Relaxed structures from a DFT study of these cases:
- a single Ta adatom on bare cubic TaN(100), distorted
- a 2-atom Ta cluster on bare cubic TaN(100), distorted
- a 3-atom Ta cluster on bare cubic TaN(100), distorted
- a 4-atom Ta cluster on bare cubic TaN(100), distorted
- a 5-atom Ta cluster on bare cubic TaN(100), distorted
- a 6-atom Ta cluster on bare cubic TaN(100), distorted

They can include metastable forms and reference structures, such as a clean host or a free molecule. Learned potentials proposed many of the starting structures, and made any amorphous part.

A slab (N48Ta53), relaxed in PBEsol with the first 32 atoms held:
101
Lattice="12.4087 0 0 0 12.4087 0 0 0 23.4" pbc="T T F"
N 0 0 2
N 3.102 0 2
N 6.204 0 2
N 9.307 0 2
Ta 1.551 1.551 2
Ta 4.653 1.551 2
Ta 7.755 1.551 2
Ta 10.858 1.551 2
N 0 3.102 2
N 3.102 3.102 2
N 6.204 3.102 2
N 9.307 3.102 2
Ta 1.551 4.653 2
Ta 4.653 4.653 2
Ta 7.755 4.653 2
Ta 10.858 4.653 2
N 0 6.204 2
N 3.102 6.204 2
N 6.204 6.204 2
N 9.307 6.204 2
Ta 1.551 7.755 2
Ta 4.653 7.755 2
Ta 7.755 7.755 2
Ta 10.858 7.755 2
N 0 9.306 2
N 3.102 9.306 2
N 6.204 9.306 2
N 9.307 9.306 2
Ta 1.551 10.858 2
Ta 4.653 10.858 2
Ta 7.755 10.858 2
Ta 10.858 10.858 2
N 4.652 1.377 4.112
N 10.852 1.375 4.111
N 1.554 1.72 4.104
N 7.76 1.713 4.106
N 1.553 4.471 4.117
N 7.759 4.49 4.138
N 4.647 4.809 4.115
N 10.862 4.811 4.12
Ta 6.361 6.199 4.114
Ta 9.149 6.2 4.116
N 4.648 7.591 4.127
N 10.863 7.591 4.127
N 1.549 7.915 4.109
Ta 6.062 9.303 4.135
Ta 9.447 9.299 4.132
N 1.55 10.686 4.109
N 7.754 10.692 4.127
N 4.646 11.021 4.12
N 10.86 11.02 4.122
Ta 3.245 3.096 4.189
Ta 6.075 3.116 4.195
Ta 9.443 3.116 4.177
Ta 12.274 3.096 4.198
Ta 0.128 6.194 4.182
Ta 2.968 6.192 4.176
N 7.754 7.898 4.159
Ta 3.252 9.309 4.201
Ta 12.259 9.307 4.205
Ta 0.138 12.401 4.166
Ta 2.959 12.403 4.158
Ta 6.339 12.389 4.184
Ta 9.166 12.389 4.168
Ta 7.738 1.521 6.199
Ta 1.533 1.563 6.191
Ta 4.66 1.573 6.201
Ta 10.883 1.581 6.199
Ta 1.541 4.635 6.208
N 6.148 6.197 6.221
N 9.359 6.18 6.221
Ta 1.551 7.771 6.202
N 6.227 9.289 6.24
N 9.283 9.298 6.237
Ta 1.546 10.855 6.196
Ta 4.597 4.556 6.281
Ta 10.945 4.554 6.28
Ta 4.499 7.795 6.318
Ta 11.005 7.796 6.321
Ta 4.599 10.826 6.306
Ta 10.919 10.83 6.303
Ta 7.751 11.01 6.314
N 9.35 0.043 6.443
Ta 7.736 4.54 6.368
Ta 7.759 7.714 6.44
N 0.004 0.003 6.515
N 3.092 0.009 6.485
N 6.152 0.03 6.478
N 6.195 3.048 6.516
N 9.316 3.057 6.469
N 0.031 6.187 6.482
N 3.07 6.177 6.466
N 0.074 9.334 6.542
N 3.026 9.339 6.534
N 0.036 3.07 6.609
N 3.077 3.067 6.564
Ta 6.233 6.228 8.268
Ta 9.271 6.226 8.264
Ta 6.252 9.243 8.284
Ta 9.257 9.243 8.281
Ta 7.754 7.709 9.684

A slab (N48Ta53), relaxed in PBEsol with the first 32 atoms held:
101
Lattice="12.4087 0 0 0 12.4087 0 0 0 23.4" pbc="T T F"
N 0 0 2
N 3.102 0 2
N 6.204 0 2
N 9.307 0 2
Ta 1.551 1.551 2
Ta 4.653 1.551 2
Ta 7.755 1.551 2
Ta 10.858 1.551 2
N 0 3.102 2
N 3.102 3.102 2
N 6.204 3.102 2
N 9.307 3.102 2
Ta 1.551 4.653 2
Ta 4.653 4.653 2
Ta 7.755 4.653 2
Ta 10.858 4.653 2
N 0 6.204 2
N 3.102 6.204 2
N 6.204 6.204 2
N 9.307 6.204 2
Ta 1.551 7.755 2
Ta 4.653 7.755 2
Ta 7.755 7.755 2
Ta 10.858 7.755 2
N 0 9.306 2
N 3.102 9.306 2
N 6.204 9.306 2
N 9.307 9.306 2
Ta 1.551 10.858 2
Ta 4.653 10.858 2
Ta 7.755 10.858 2
Ta 10.858 10.858 2
N 7.778 1.664 4.034
N 10.877 1.36 4.139
N 1.58 1.725 4.118
Ta 9.478 3.086 4.117
N 1.57 4.499 4.105
N 4.632 4.83 4.078
N 10.842 4.799 4.114
Ta 2.93 6.233 4.104
Ta 6.383 6.161 4.126
N 4.681 7.564 4.082
N 10.835 7.622 4.147
N 1.54 7.907 4.118
N 7.72 7.907 4.076
N 1.567 10.668 4.128
N 7.657 10.745 4.073
N 4.627 11.013 4.11
N 10.896 10.995 4.125
Ta 9.201 12.346 4.143
N 4.617 1.423 4.222
Ta 3.288 3.083 4.176
Ta 6.159 3.118 4.183
Ta 12.288 3.078 4.203
N 7.833 4.499 4.177
Ta 0.103 6.199 4.189
Ta 9.166 6.201 4.151
Ta 3.22 9.279 4.16
Ta 6.046 9.331 4.157
Ta 9.395 9.333 4.176
Ta 12.288 9.284 4.216
Ta 0.156 12.394 4.158
Ta 2.93 12.393 4.166
Ta 6.226 0.075 4.273
Ta 7.888 1.533 6.167
Ta 1.451 4.682 6.189
Ta 4.615 4.853 6.209
Ta 7.812 7.7 6.159
Ta 1.437 7.758 6.214
Ta 4.62 7.788 6.157
Ta 10.88 7.77 6.249
Ta 4.643 10.639 6.223
Ta 1.381 10.669 6.231
Ta 7.872 10.685 6.205
Ta 11.054 1.536 6.322
Ta 1.645 1.642 6.275
N 9.338 3.172 6.26
Ta 10.947 4.657 6.255
Ta 10.913 10.692 6.269
N 2.926 12.168 6.263
N 9.444 12.325 6.342
N 3.064 3.282 6.389
N 9.295 6.138 6.368
N 3.002 6.266 6.433
N 6.245 6.29 6.39
N 6.239 9.207 6.394
N 0.017 12.357 6.432
Ta 4.883 2.127 6.521
Ta 7.489 4.463 6.485
N 3.009 9.216 6.484
N 0.087 3.104 6.568
N 12.364 6.213 6.597
N 9.342 9.185 6.628
N 12.362 9.208 6.816
N 5.748 3.887 7.564
Ta 6.223 12.328 7.833
Ta 3.542 0.308 8.052
Ta 8.881 0.329 8.304
Ta 9.407 2.901 8.259
Ta 6.743 2.521 8.616
N 5.053 1.4 8.744

A slab (N48Ta53, net moment 0.8 μB), relaxed in r2SCAN+rVV10 with the first 32 atoms held:
101
Lattice="12.4087 0 0 0 12.4087 0 0 0 23.4" pbc="T T F"
N 0 0 2
N 3.102 0 2
N 6.204 0 2
N 9.307 0 2
Ta 1.551 1.551 2
Ta 4.653 1.551 2
Ta 7.755 1.551 2
Ta 10.858 1.551 2
N 0 3.102 2
N 3.102 3.102 2
N 6.204 3.102 2
N 9.307 3.102 2
Ta 1.551 4.653 2
Ta 4.653 4.653 2
Ta 7.755 4.653 2
Ta 10.858 4.653 2
N 0 6.204 2
N 3.102 6.204 2
N 6.204 6.204 2
N 9.307 6.204 2
Ta 1.551 7.755 2
Ta 4.653 7.755 2
Ta 7.755 7.755 2
Ta 10.858 7.755 2
N 0 9.306 2
N 3.102 9.306 2
N 6.204 9.306 2
N 9.307 9.306 2
Ta 1.551 10.858 2
Ta 4.653 10.858 2
Ta 7.755 10.858 2
Ta 10.858 10.858 2
Ta 0.179 0.035 4.104
Ta 2.942 0.032 4.134
N 10.866 1.389 4.116
N 7.77 1.749 4.106
N 1.588 4.472 4.145
N 7.781 4.478 4.136
N 4.635 4.839 4.142
N 10.825 4.831 4.092
Ta 0.161 6.17 4.122
Ta 9.129 6.217 4.147
N 4.657 7.597 4.149
N 10.853 7.578 4.099
N 7.735 7.949 4.101
Ta 3.266 9.305 4.111
Ta 12.247 9.298 4.132
N 1.539 10.71 4.08
N 7.762 10.704 4.139
N 4.652 11.05 4.138
N 10.86 11.04 4.138
Ta 6.356 0.022 4.186
Ta 9.159 0.023 4.175
N 4.66 1.381 4.16
N 1.562 1.737 4.195
Ta 3.266 3.096 4.156
Ta 6.074 3.114 4.246
Ta 9.467 3.103 4.236
Ta 12.294 3.102 4.222
Ta 2.92 6.22 4.161
Ta 6.352 6.201 4.162
N 1.525 7.91 4.153
Ta 6.049 9.333 4.241
Ta 9.454 9.317 4.25
N 12.362 0.007 6.232
Ta 7.73 1.589 6.222
Ta 7.725 4.602 6.231
Ta 10.871 4.59 6.2
Ta 7.791 7.802 6.2
N 3.075 9.281 6.205
Ta 7.762 10.82 6.233
N 3.171 0.034 6.306
Ta 4.79 1.661 6.305
Ta 10.813 1.656 6.278
Ta 4.792 4.546 6.292
Ta 1.486 4.72 6.331
N 3.209 6.234 6.267
N 12.249 6.213 6.33
Ta 4.833 7.819 6.337
Ta 10.74 7.822 6.259
N 12.379 9.314 6.313
Ta 4.814 10.809 6.332
Ta 10.712 10.807 6.331
Ta 1.572 10.867 6.308
N 3.121 3.136 6.423
N 9.29 0.029 6.472
Ta 1.53 1.674 6.452
N 6.258 6.214 6.477
N 9.286 6.178 6.461
Ta 1.426 7.617 6.472
N 6.23 12.407 6.531
N 9.292 3.12 6.629
N 0.007 3.157 6.6
N 6.32 9.312 6.647
N 9.243 9.314 6.691
N 6.282 3.103 6.804
Ta 2.996 6.499 8.242
Ta 3.009 9.273 8.249
Ta 2.771 12.115 8.324
Ta 0.142 12.342 8.262
Ta 0.362 9.649 8.36

A slab (N48Ta53), relaxed in RPBE with the first 32 atoms held:
101
Lattice="12.4087 0 0 0 12.4087 0 0 0 23.4" pbc="T T F"
N 0 0 2
N 3.102 0 2
N 6.204 0 2
N 9.307 0 2
Ta 1.551 1.551 2
Ta 4.653 1.551 2
Ta 7.755 1.551 2
Ta 10.858 1.551 2
N 0 3.102 2
N 3.102 3.102 2
N 6.204 3.102 2
N 9.307 3.102 2
Ta 1.551 4.653 2
Ta 4.653 4.653 2
Ta 7.755 4.653 2
Ta 10.858 4.653 2
N 0 6.204 2
N 3.102 6.204 2
N 6.204 6.204 2
N 9.307 6.204 2
Ta 1.551 7.755 2
Ta 4.653 7.755 2
Ta 7.755 7.755 2
Ta 10.858 7.755 2
N 0 9.306 2
N 3.102 9.306 2
N 6.204 9.306 2
N 9.307 9.306 2
Ta 1.551 10.858 2
Ta 4.653 10.858 2
Ta 7.755 10.858 2
Ta 10.858 10.858 2
Ta 0.145 0.016 4.138
N 1.544 10.71 4.129
Ta 2.966 0.021 4.17
Ta 6.341 0.014 4.221
Ta 9.19 0.019 4.225
N 4.661 1.397 4.195
N 10.869 1.403 4.168
N 1.549 1.708 4.216
N 7.757 1.715 4.161
N 1.562 4.492 4.161
N 7.769 4.495 4.165
N 4.636 4.812 4.188
N 10.843 4.804 4.15
Ta 0.135 6.185 4.163
Ta 2.945 6.22 4.186
Ta 6.333 6.191 4.195
Ta 9.165 6.207 4.191
N 4.662 7.605 4.188
N 10.855 7.593 4.161
N 1.532 7.903 4.195
N 7.74 7.922 4.153
Ta 3.247 9.297 4.163
Ta 12.267 9.299 4.186
N 7.769 10.712 4.163
N 4.648 11.027 4.186
N 10.858 11.015 4.188
Ta 3.23 3.094 4.254
Ta 6.087 3.109 4.276
Ta 9.425 3.096 4.271
Ta 12.3 3.095 4.27
Ta 6.068 9.326 4.274
Ta 9.438 9.308 4.29
N 12.363 0.024 6.316
Ta 7.738 1.617 6.327
Ta 7.75 4.579 6.318
Ta 10.824 4.585 6.297
N 3.185 6.226 6.335
Ta 7.795 7.802 6.295
Ta 10.746 7.796 6.348
N 3.079 9.27 6.293
Ta 7.77 10.818 6.31
N 3.169 0.038 6.402
Ta 4.776 1.658 6.391
Ta 10.765 1.653 6.378
Ta 4.776 4.559 6.395
Ta 1.507 4.68 6.395
N 12.266 6.178 6.421
Ta 4.821 7.788 6.43
N 12.378 9.302 6.423
Ta 4.808 10.823 6.411
Ta 10.718 10.804 6.423
Ta 1.568 10.876 6.383
Ta 1.567 1.686 6.494
N 6.28 6.2 6.541
N 6.239 0.009 6.613
N 9.278 0.025 6.58
N 3.135 3.147 6.603
N 9.285 6.176 6.595
Ta 1.425 7.606 6.568
N 12.387 3.134 6.693
N 6.302 9.307 6.737
N 9.289 3.115 6.847
N 9.255 9.304 6.829
N 6.254 3.11 6.959
Ta 3.041 6.487 8.37
Ta 3.023 9.263 8.361
Ta 0.107 12.353 8.371
Ta 0.363 9.659 8.489
Ta 2.751 12.099 8.459

A slab (N48Ta53, net moment 2.5 μB), relaxed in r2SCAN+rVV10 with the first 32 atoms held:
101
Lattice="12.4087 0 0 0 12.4087 0 0 0 23.4" pbc="T T F"
N 0 0 2
N 3.102 0 2
N 6.204 0 2
N 9.307 0 2
Ta 1.551 1.551 2
Ta 4.653 1.551 2
Ta 7.755 1.551 2
Ta 10.858 1.551 2
N 0 3.102 2
N 3.102 3.102 2
N 6.204 3.102 2
N 9.307 3.102 2
Ta 1.551 4.653 2
Ta 4.653 4.653 2
Ta 7.755 4.653 2
Ta 10.858 4.653 2
N 0 6.204 2
N 3.102 6.204 2
N 6.204 6.204 2
N 9.307 6.204 2
Ta 1.551 7.755 2
Ta 4.653 7.755 2
Ta 7.755 7.755 2
Ta 10.858 7.755 2
N 0 9.306 2
N 3.102 9.306 2
N 6.204 9.306 2
N 9.307 9.306 2
Ta 1.551 10.858 2
Ta 4.653 10.858 2
Ta 7.755 10.858 2
Ta 10.858 10.858 2
Ta 9.143 0.017 4.123
N 4.679 1.372 4.142
N 10.88 1.399 4.093
N 1.515 1.744 4.117
N 7.741 1.729 4.134
Ta 9.467 3.114 4.13
Ta 12.229 3.149 4.123
N 1.575 4.48 4.093
N 7.761 4.493 4.146
N 4.62 4.837 4.104
N 10.811 4.857 4.116
Ta 2.919 6.218 4.149
Ta 9.139 6.218 4.133
N 4.631 7.582 4.13
N 1.562 7.943 4.146
N 7.756 7.958 4.122
Ta 3.281 9.312 4.145
Ta 9.483 9.306 4.118
N 1.583 10.678 4.114
N 7.788 10.691 4.134
N 10.852 11.029 4.123
N 4.631 11.056 4.108
Ta 2.94 0.016 4.223
Ta 3.269 3.094 4.153
Ta 6.072 3.108 4.222
Ta 6.316 6.219 4.248
N 10.852 7.586 4.162
Ta 6.066 9.329 4.188
Ta 0.173 12.39 4.155
Ta 0.112 6.195 4.264
Ta 12.29 9.321 4.277
Ta 6.351 12.404 4.266
Ta 4.678 1.515 6.229
Ta 4.703 4.671 6.21
Ta 1.477 7.735 6.243
Ta 4.729 7.723 6.224
Ta 7.663 7.671 6.221
Ta 10.943 7.813 6.246
Ta 4.676 10.868 6.203
N 0.019 0.003 6.311
Ta 1.747 1.527 6.3
Ta 7.568 1.495 6.34
Ta 10.856 1.56 6.334
N 0.069 3.111 6.278
N 9.246 3.151 6.266
Ta 1.528 4.785 6.263
Ta 7.608 4.773 6.295
Ta 10.914 4.808 6.329
Ta 10.905 10.687 6.311
Ta 1.575 10.845 6.28
Ta 7.617 10.903 6.294
N 9.305 12.371 6.269
N 3.124 3.143 6.432
N 9.293 6.241 6.409
N 3.131 9.278 6.429
N 9.283 9.279 6.359
N 3.105 6.243 6.484
N 3.152 12.357 6.547
N 6.19 3.109 6.562
N 6.213 9.302 6.576
N 12.39 6.268 6.681
N 0.082 9.291 6.65
N 6.107 12.386 6.688
N 6.134 6.218 6.779
Ta 9.513 0.205 8.328
Ta 9.504 2.917 8.3
Ta 12.21 2.922 8.326
Ta 12.195 0.235 8.356
Ta 10.828 1.601 10.291

A slab (N48Ta53, net moment 0.8 μB), relaxed in RPBE with the first 32 atoms held:
101
Lattice="12.4087 0 0 0 12.4087 0 0 0 23.4" pbc="T T F"
N 0 0 2
N 3.102 0 2
N 6.204 0 2
N 9.307 0 2
Ta 1.551 1.551 2
Ta 4.653 1.551 2
Ta 7.755 1.551 2
Ta 10.858 1.551 2
N 0 3.102 2
N 3.102 3.102 2
N 6.204 3.102 2
N 9.307 3.102 2
Ta 1.551 4.653 2
Ta 4.653 4.653 2
Ta 7.755 4.653 2
Ta 10.858 4.653 2
N 0 6.204 2
N 3.102 6.204 2
N 6.204 6.204 2
N 9.307 6.204 2
Ta 1.551 7.755 2
Ta 4.653 7.755 2
Ta 7.755 7.755 2
Ta 10.858 7.755 2
N 0 9.306 2
N 3.102 9.306 2
N 6.204 9.306 2
N 9.307 9.306 2
Ta 1.551 10.858 2
Ta 4.653 10.858 2
Ta 7.755 10.858 2
Ta 10.858 10.858 2
N 10.864 1.403 4.146
Ta 9.159 0.004 4.178
N 4.664 1.389 4.166
N 1.543 1.713 4.169
N 7.758 1.708 4.178
Ta 3.247 3.106 4.202
Ta 6.092 3.1 4.236
Ta 9.453 3.116 4.158
Ta 12.265 3.122 4.162
N 1.565 4.5 4.152
N 7.759 4.503 4.18
N 4.656 4.816 4.158
N 10.856 4.823 4.159
Ta 2.975 6.214 4.233
Ta 9.186 6.2 4.217
N 4.657 7.598 4.159
N 10.873 7.595 4.163
N 1.553 7.917 4.195
N 7.76 7.923 4.169
Ta 3.245 9.304 4.198
Ta 6.081 9.32 4.223
Ta 9.451 9.302 4.175
N 1.569 10.698 4.184
N 7.771 10.699 4.188
N 4.645 11.025 4.175
N 10.85 11.017 4.173
Ta 0.144 12.398 4.191
Ta 2.966 -0.001 4.294
Ta 0.124 6.189 4.312
Ta 6.321 6.211 4.288
Ta 12.296 9.323 4.286
Ta 6.334 12.402 4.306
Ta 4.665 1.51 6.309
N 9.265 3.148 6.34
Ta 4.688 4.707 6.308
Ta 1.528 7.741 6.335
Ta 4.71 7.716 6.311
Ta 7.694 7.697 6.313
Ta 10.923 7.771 6.306
Ta 4.665 10.878 6.314
Ta 1.732 1.52 6.404
Ta 7.583 1.509 6.422
Ta 10.86 1.554 6.425
N 0.058 3.126 6.354
Ta 1.597 4.772 6.376
Ta 7.633 4.768 6.389
Ta 10.9 4.825 6.415
Ta 10.89 10.68 6.404
Ta 1.622 10.863 6.399
Ta 7.634 10.89 6.395
N 0.017 12.394 6.382
N 9.3 12.372 6.36
N 3.135 3.141 6.541
N 9.276 9.275 6.476
N 6.176 3.123 6.622
N 9.292 6.248 6.577
N 3.137 9.284 6.59
N 3.123 6.24 6.705
N 0.072 9.283 6.683
N 6.201 9.299 6.68
N 3.163 12.375 6.718
N 0.024 6.255 6.773
N 6.129 12.389 6.8
N 6.17 6.228 6.905
Ta 9.493 2.937 8.42
Ta 12.233 2.934 8.438
Ta 9.501 0.194 8.45
Ta 12.224 0.207 8.465
Ta 10.846 1.592 10.422

A slab (N48Ta54), relaxed in PBEsol with the first 32 atoms held:
102
Lattice="12.4087 0 0 0 12.4087 0 0 0 23.4" pbc="T T F"
N 0 0 2
N 3.102 0 2
N 6.204 0 2
N 9.307 0 2
Ta 1.551 1.551 2
Ta 4.653 1.551 2
Ta 7.755 1.551 2
Ta 10.858 1.551 2
N 0 3.102 2
N 3.102 3.102 2
N 6.204 3.102 2
N 9.307 3.102 2
Ta 1.551 4.653 2
Ta 4.653 4.653 2
Ta 7.755 4.653 2
Ta 10.858 4.653 2
N 0 6.204 2
N 3.102 6.204 2
N 6.204 6.204 2
N 9.307 6.204 2
Ta 1.551 7.755 2
Ta 4.653 7.755 2
Ta 7.755 7.755 2
Ta 10.858 7.755 2
N 0 9.306 2
N 3.102 9.306 2
N 6.204 9.306 2
N 9.307 9.306 2
Ta 1.551 10.858 2
Ta 4.653 10.858 2
Ta 7.755 10.858 2
Ta 10.858 10.858 2
Ta 6.363 0.021 4.138
Ta 9.149 0.021 4.139
N 4.653 1.393 4.099
N 10.86 1.393 4.099
N 1.551 1.73 4.112
Ta 6.081 3.082 4.145
Ta 9.43 3.08 4.146
N 1.552 4.49 4.107
N 4.654 4.809 4.085
N 10.857 4.809 4.086
Ta 6.362 6.189 4.127
Ta 9.15 6.19 4.128
N 4.664 7.599 4.118
N 10.85 7.599 4.118
N 1.55 7.933 4.132
N 7.755 7.902 4.141
N 1.552 10.709 4.121
N 7.756 10.703 4.093
N 4.657 11.027 4.11
N 10.854 11.027 4.11
Ta 0.134 0.016 4.162
Ta 2.969 0.017 4.164
N 7.755 1.7 4.17
Ta 3.254 3.098 4.207
Ta 12.257 3.098 4.207
N 7.757 4.495 4.18
Ta 0.127 6.222 4.164
Ta 2.977 6.223 4.166
Ta 3.232 9.317 4.189
Ta 6.077 9.292 4.195
Ta 9.433 9.29 4.199
Ta 12.278 9.318 4.188
Ta 1.553 1.55 6.209
Ta 1.552 4.642 6.199
Ta 4.473 4.707 6.248
Ta 11.038 4.704 6.248
Ta 1.554 7.767 6.223
Ta 4.619 10.794 6.203
Ta 10.886 10.795 6.204
Ta 1.555 10.857 6.21
Ta 7.759 10.901 6.194
Ta 4.599 1.505 6.293
Ta 10.914 1.511 6.294
N 6.192 3.069 6.313
N 9.317 3.07 6.314
N 6.189 6.234 6.259
N 9.323 6.229 6.26
Ta 4.589 7.857 6.27
Ta 7.761 7.943 6.332
Ta 10.91 7.859 6.27
Ta 7.755 4.576 6.438
N 6.178 12.382 6.361
N 9.335 12.387 6.363
N 0.063 3.082 6.52
N 3.044 3.082 6.521
N 0.042 6.255 6.493
N 3.058 6.253 6.501
N 6.185 9.36 6.536
N 9.325 9.366 6.549
N 0.012 12.381 6.512
N 3.091 12.382 6.519
N 0.038 9.327 6.594
N 3.062 9.326 6.606
Ta 7.755 1.489 6.721
Ta 5.783 3.251 8.326
Ta 9.724 3.251 8.328
Ta 6.363 6.026 8.288
Ta 9.147 6.024 8.289
Ta 7.752 1.873 9.3
Ta 7.753 4.367 9.87

A slab (N48Ta54), relaxed in PBEsol with the first 32 atoms held:
102
Lattice="12.4087 0 0 0 12.4087 0 0 0 23.4" pbc="T T F"
N 0 0 2
N 3.102 0 2
N 6.204 0 2
N 9.307 0 2
Ta 1.551 1.551 2
Ta 4.653 1.551 2
Ta 7.755 1.551 2
Ta 10.858 1.551 2
N 0 3.102 2
N 3.102 3.102 2
N 6.204 3.102 2
N 9.307 3.102 2
Ta 1.551 4.653 2
Ta 4.653 4.653 2
Ta 7.755 4.653 2
Ta 10.858 4.653 2
N 0 6.204 2
N 3.102 6.204 2
N 6.204 6.204 2
N 9.307 6.204 2
Ta 1.551 7.755 2
Ta 4.653 7.755 2
Ta 7.755 7.755 2
Ta 10.858 7.755 2
N 0 9.306 2
N 3.102 9.306 2
N 6.204 9.306 2
N 9.307 9.306 2
Ta 1.551 10.858 2
Ta 4.653 10.858 2
Ta 7.755 10.858 2
Ta 10.858 10.858 2
Ta 0.151 0.013 4.127
Ta 2.951 0.013 4.126
N 4.649 1.394 4.13
N 10.862 1.394 4.131
N 7.755 1.734 4.124
N 7.755 4.469 4.124
N 4.649 4.81 4.131
N 10.862 4.81 4.131
Ta 0.151 6.191 4.126
Ta 2.951 6.191 4.127
N 4.666 7.591 4.14
N 10.845 7.591 4.139
N 1.551 7.909 4.074
N 7.756 7.897 4.113
Ta 3.271 9.306 4.092
Ta 12.24 9.306 4.092
N 1.551 10.704 4.074
N 7.756 10.715 4.113
N 4.666 11.021 4.139
N 10.844 11.022 4.14
Ta 6.336 0.021 4.169
Ta 9.174 0.021 4.169
N 1.551 1.706 4.184
Ta 3.22 3.102 4.176
Ta 6.068 3.102 4.22
Ta 9.442 3.102 4.219
Ta 12.291 3.102 4.175
N 1.551 4.497 4.184
Ta 6.337 6.183 4.169
Ta 9.175 6.183 4.169
Ta 6.071 9.306 4.2
Ta 9.441 9.307 4.2
Ta 7.756 1.576 6.22
Ta 7.756 4.628 6.22
Ta 7.754 7.775 6.205
N 3.115 9.307 6.21
N 12.396 9.306 6.21
Ta 7.756 10.838 6.205
Ta 4.723 1.642 6.274
Ta 10.787 1.642 6.273
Ta 4.723 4.563 6.273
Ta 10.786 4.562 6.274
N 3.157 6.215 6.272
N 12.354 6.215 6.268
Ta 1.551 7.757 6.272
Ta 4.796 7.816 6.317
Ta 10.714 7.815 6.317
Ta 4.797 10.797 6.317
Ta 10.715 10.797 6.317
Ta 1.551 10.856 6.272
N 3.157 12.397 6.268
N 12.354 12.398 6.272
Ta 1.553 1.627 6.424
Ta 1.551 4.577 6.424
N 6.227 0.011 6.487
N 9.284 0.01 6.489
N 3.121 3.102 6.484
N 12.39 3.102 6.482
N 6.227 6.193 6.488
N 9.283 6.194 6.488
N 6.3 9.306 6.596
N 9.212 9.306 6.595
N 6.25 3.102 6.656
N 9.26 3.102 6.659
Ta 0.208 9.3 8.244
Ta 2.893 9.312 8.244
Ta 0.22 6.449 8.269
Ta 2.873 6.459 8.272
Ta 0.23 12.154 8.272
Ta 2.883 12.163 8.269

A slab (N48Ta54), relaxed in PBEsol with the first 32 atoms held:
102
Lattice="12.4087 0 0 0 12.4087 0 0 0 23.4" pbc="T T F"
N 0 0 2
N 3.102 0 2
N 6.204 0 2
N 9.307 0 2
Ta 1.551 1.551 2
Ta 4.653 1.551 2
Ta 7.755 1.551 2
Ta 10.858 1.551 2
N 0 3.102 2
N 3.102 3.102 2
N 6.204 3.102 2
N 9.307 3.102 2
Ta 1.551 4.653 2
Ta 4.653 4.653 2
Ta 7.755 4.653 2
Ta 10.858 4.653 2
N 0 6.204 2
N 3.102 6.204 2
N 6.204 6.204 2
N 9.307 6.204 2
Ta 1.551 7.755 2
Ta 4.653 7.755 2
Ta 7.755 7.755 2
Ta 10.858 7.755 2
N 0 9.306 2
N 3.102 9.306 2
N 6.204 9.306 2
N 9.307 9.306 2
Ta 1.551 10.858 2
Ta 4.653 10.858 2
Ta 7.755 10.858 2
Ta 10.858 10.858 2
N 4.654 1.392 4.088
N 10.857 1.386 4.113
N 1.559 1.728 4.109
N 7.749 1.729 4.109
N 1.564 4.487 4.134
N 7.747 4.487 4.133
N 4.653 4.824 4.139
N 10.856 4.81 4.125
Ta 2.968 6.208 4.146
Ta 6.339 6.206 4.147
N 10.858 7.585 4.106
N 1.549 7.921 4.093
N 7.755 7.922 4.092
Ta 3.27 9.336 4.13
Ta 6.034 9.337 4.13
N 1.542 10.7 4.106
N 7.765 10.698 4.105
N 4.652 11.027 4.13
N 10.855 11.032 4.12
Ta 2.966 12.401 4.145
Ta 6.341 12.4 4.149
Ta 0.134 0.01 4.184
Ta 9.168 0.011 4.18
Ta 3.244 3.119 4.186
Ta 6.066 3.12 4.194
Ta 9.438 3.108 4.173
Ta 12.28 3.108 4.176
Ta 0.137 6.178 4.184
Ta 9.167 6.178 4.179
N 4.654 7.618 4.158
Ta 9.436 9.311 4.188
Ta 12.28 9.312 4.19
Ta 4.66 1.539 6.19
Ta 1.514 1.573 6.192
Ta 7.781 1.577 6.192
Ta 10.863 1.551 6.202
Ta 10.86 4.619 6.217
Ta 1.361 7.646 6.24
Ta 7.946 7.65 6.239
Ta 10.858 7.748 6.2
Ta 10.86 10.842 6.216
Ta 4.658 4.484 6.31
Ta 1.485 4.629 6.28
Ta 7.806 4.623 6.28
N 3.104 6.192 6.274
N 6.203 6.198 6.275
N 3.018 9.332 6.287
N 6.286 9.331 6.289
Ta 1.487 11.009 6.271
Ta 7.816 11.006 6.27
N 3.107 0.028 6.385
N 6.199 0.024 6.392
Ta 4.651 7.852 6.398
N 9.347 0.041 6.545
N 3.068 3.063 6.491
N 6.239 3.06 6.513
N 9.387 6.138 6.51
N 12.321 6.143 6.522
N 9.323 9.324 6.488
N 12.396 9.322 6.492
N 12.365 0.04 6.56
N 9.322 3.086 6.568
N 12.394 3.087 6.581
Ta 4.652 10.849 6.662
Ta 3.261 6.428 8.303
Ta 6.045 6.43 8.304
Ta 2.659 9.151 8.298
Ta 6.643 9.151 8.3
Ta 4.65 10.534 9.248
Ta 4.65 8.085 9.879
